Relaxed surfaces of MgCaTeSe (R3m)

Miller indices refer to the conventional cell with roughly a = 8.4 Å, c = 20.5 Å. A slab's termination, or an adsorbate's site, needn't be the most stable one. Unless it was free, the lattice is the bulk crystal's, which may come from another functional.

A (01-12) slab (8 Ca, 8 Mg, 8 Se and 8 Te atoms), relaxed in r2SCAN+rVV10 with the first 16 atoms held:
32
Lattice="8.3597 0 0 0 8.3686 0 0 0 24.0455" pbc="T T F"
Mg 1.982 2.111 10.476
Mg 6.378 2.111 10.476
Se 0 4.072 10.46
Te 4.18 4.083 10.472
Se 0 0.116 10.621
Te 4.18 0.113 10.619
Ca 2.01 6.295 10.608
Ca 6.349 6.295 10.608
Te 2.094 1.999 13.424
Te 6.266 1.999 13.424
Ca 0 4.286 13.453
Mg 0 8.324 13.462
Ca 4.18 4.317 13.587
Se 2.09 6.397 13.578
Se 6.27 6.397 13.578
Mg 4.18 8.284 13.586
Te 2.071 6.145 7.35
Te 6.289 6.145 7.35
Ca 4.18 0.126 7.576
Ca 0 0.127 7.697
Se 2.065 2.21 7.702
Se 6.294 2.21 7.702
Mg 4.18 4.133 7.72
Mg 0 4.091 7.83
Mg 2.208 6.304 16.216
Mg 6.152 6.304 16.216
Se 4.18 8.242 16.339
Ca 2.168 2.107 16.469
Ca 6.192 2.107 16.469
Se 4.18 4.359 16.507
Te 0 8.247 16.568
Te 0 4.345 16.686

A (11-20) slab (12 Ca, 12 Mg, 12 Se and 12 Te atoms), relaxed in r2SCAN+rVV10:
48
Lattice="8.3686 0 0 0.0178 11.8287 0 0 0 27.7187" pbc="T T F"
Te 6.168 5.691 7.404
Se 6.401 0.203 7.727
Ca 6.299 8.99 7.67
Mg 6.292 2.872 8.163
Ca 8.343 5.825 9.649
Te 4.048 8.767 9.586
Te 0.149 8.961 9.604
Ca 4.335 0.099 9.705
Mg 4.504 5.825 9.74
Mg 7.982 0.106 9.834
Se 8.265 2.861 9.796
Se 4.289 3.039 9.774
Ca 2.103 3.039 11.649
Mg 6.282 2.886 11.693
Se 2.236 6.001 11.665
Te 1.944 11.739 11.654
Mg 2.113 8.779 11.816
Ca 6.29 8.934 11.82
Se 6.282 0.05 11.879
Te 6.267 5.854 11.888
Te 8.281 2.864 13.859
Te 4.263 3.042 13.859
Ca 0.28 6.011 13.859
Mg 4.064 6.005 13.859
Se 4.041 8.772 13.859
Se 0.132 8.961 13.859
Ca 4.143 11.76 13.859
Mg 8.297 11.768 13.859
Se 6.282 0.05 15.839
Te 6.267 5.854 15.83
Mg 2.113 8.779 15.902
Ca 6.29 8.934 15.898
Mg 6.282 2.886 16.025
Ca 2.103 3.039 16.07
Se 2.236 6.001 16.054
Te 1.944 11.739 16.065
Mg 7.982 0.106 17.885
Se 8.265 2.861 17.923
Se 4.289 3.039 17.944
Ca 4.335 0.099 18.014
Mg 4.504 5.825 17.978
Ca 8.343 5.825 18.069
Te 4.048 8.767 18.133
Te 0.149 8.961 18.115
Mg 6.292 2.872 19.555
Se 6.401 0.203 19.992
Ca 6.299 8.99 20.048
Te 6.168 5.691 20.314

A (01-12) slab (8 Ca, 8 Mg, 8 Se and 8 Te atoms), relaxed in r2SCAN+rVV10 with the first 16 atoms held:
32
Lattice="8.3597 0 0 0 8.3686 0 0 0 24.0617" pbc="T T F"
Te 2.094 1.999 10.475
Te 6.266 1.999 10.475
Ca 0 4.286 10.503
Mg 0 8.324 10.512
Ca 4.18 4.317 10.637
Se 2.09 6.397 10.628
Se 6.27 6.397 10.628
Mg 4.18 8.284 10.637
Mg 2.198 6.304 13.44
Mg 6.161 6.304 13.44
Te 0 8.276 13.437
Se 4.18 8.265 13.424
Ca 2.169 2.119 13.573
Ca 6.19 2.119 13.573
Te 0 4.307 13.584
Se 4.18 4.309 13.586
Te 4.18 0.142 7.444
Te 4.18 4.094 7.366
Se 0 4.092 7.549
Se 0 0.11 7.709
Mg 1.962 2.123 7.708
Mg 6.398 2.123 7.708
Ca 2.021 6.317 7.684
Ca 6.339 6.317 7.684
Mg 4.18 4.134 16.243
Ca 4.18 0.092 16.38
Mg 0 4.103 16.351
Ca 0 0.129 16.501
Se 2.118 2.221 16.504
Se 6.242 2.221 16.504
Te 2.1 6.157 16.597
Te 6.26 6.157 16.597

A (12-32) slab (16 Ca, 16 Mg, 16 Se and 16 Te atoms), relaxed in r2SCAN+rVV10 with the first 32 atoms held:
64
Lattice="11.8288 0 0 5.8955 13.2306 0 0 0 27.0683" pbc="T T F"
Mg 8.935 4.014 11.449
Te 5.986 3.868 11.518
Mg 5.939 10.531 11.53
Te 14.843 10.481 11.514
Ca 2.888 3.953 11.627
Se 11.747 4.072 11.583
Se 8.78 10.687 11.582
Ca 11.728 10.699 11.586
Se 3.04 1.21 12.832
Mg 5.828 1.231 12.839
Te 11.894 7.84 12.833
Ca 8.796 7.974 12.798
Te 8.794 1.424 12.903
Ca 11.875 1.409 12.898
Se 5.826 8.042 12.904
Mg 14.843 7.915 12.976
Mg 8.922 11.954 14.093
Te 8.935 5.19 14.157
Mg 11.86 5.24 14.174
Se 2.872 5.396 14.226
Ca 5.82 5.408 14.23
Te 5.974 11.808 14.162
Se 11.734 12.012 14.226
Ca 14.704 11.894 14.271
Ca 2.888 2.683 15.442
Te 5.986 2.549 15.477
Se 11.747 2.751 15.548
Se 14.856 9.15 15.476
Mg 5.815 9.171 15.483
Ca 11.863 9.349 15.542
Te 8.782 9.364 15.547
Mg 8.935 2.625 15.62
Te 6.115 5.088 7.383
Ca 2.845 5.111 7.693
Se 11.623 5.266 7.738
Mg 8.949 5.032 8.13
Te 3.037 2.316 8.76
Se 8.801 2.609 9.015
Mg 5.978 2.676 9.01
Ca 11.725 2.666 8.988
Te 6.008 12.979 10.045
Ca 8.761 0.011 10.225
Mg 11.714 6.259 10.183
Ca 5.991 6.552 10.153
Te 14.676 6.752 10.179
Se 5.806 0.087 10.3
Se 8.956 6.484 10.265
Mg 8.939 13.184 10.516
Mg 3.024 6.681 16.538
Se 8.791 0.138 16.839
Ca 8.793 6.633 16.824
Se 5.786 6.798 16.83
Ca 11.734 0.203 16.897
Te 8.964 13.097 16.921
Te 11.916 6.607 16.967
Mg 6.008 0.319 17.057
Mg 11.714 3.875 17.95
Se 8.932 4.028 18.03
Ca 5.989 4.087 18.151
Te 2.888 4.308 18.285
Mg 8.965 1.634 18.953
Ca 2.825 1.551 19.389
Se 11.634 1.644 19.393
Te 6.138 1.327 19.701

A (11-26) slab (16 Ca, 16 Mg, 16 Se and 16 Te atoms), relaxed in r2SCAN+rVV10 with the first 32 atoms held:
64
Lattice="11.8288 0 0 -5.9081 13.2193 0 0 0 27.1313" pbc="T T F"
Te 5.855 2.622 11.482
Mg 0.106 9.23 11.49
Se 2.893 9.223 11.469
Mg 2.906 2.552 11.628
Ca 8.953 2.73 11.567
Se 0.094 2.686 11.685
Te -2.861 9.294 11.683
Ca 5.887 9.289 11.668
Te 2.906 5.262 12.802
Te -0.053 11.869 12.807
Mg -0.019 5.278 12.852
Ca 3.045 11.834 12.941
Mg -3.002 12.012 12.882
Ca 6.021 5.334 13.02
Se 8.97 5.33 13.008
Se 6.015 11.94 13.009
Mg 0.106 1.3 14.137
Se 2.893 1.293 14.115
Te -0.053 7.911 14.128
Ca 3.045 8.019 14.213
Ca 5.887 1.36 14.314
Te 8.968 1.365 14.329
Mg -3.002 7.842 14.274
Se 6.015 7.975 14.331
Te -3.002 10.551 15.448
Te -0.053 3.939 15.453
Mg 8.827 4.082 15.528
Mg 5.902 10.568 15.498
Ca 3.045 3.904 15.587
Se 6.015 4.01 15.655
Ca 0.113 10.624 15.666
Se 3.062 10.62 15.654
Te -3.013 7.985 7.397
Se 3.029 8.137 7.803
Ca 0.114 8.145 7.914
Mg 5.865 8.204 8.029
Te 5.838 10.831 8.735
Ca -2.855 10.718 8.957
Mg 2.883 10.462 9.121
Se 0.092 10.713 9.089
Te 8.803 0.04 10.013
Te 5.813 6.474 10.136
Ca -2.851 6.698 10.219
Mg 2.882 6.968 10.188
Se 3.04 0.104 10.403
Se 0.122 6.692 10.36
Mg -0.03 13.165 10.39
Ca 0.113 0.12 10.456
Mg 6.032 6.571 16.583
Se 8.781 6.525 16.732
Te 11.748 0.06 16.846
Ca -0.052 6.617 16.864
Ca -2.843 13.144 16.936
Se 6.049 0.009 16.954
Mg 2.887 12.878 16.952
Te 3.079 6.585 17.115
Mg 2.901 9.389 18.019
Te 5.867 8.984 18.245
Ca -2.857 9.156 18.191
Se 0.113 9.169 18.224
Mg 0.108 11.643 19.025
Se 2.804 11.713 19.34
Ca 5.827 11.721 19.382
Te -2.727 11.871 19.76
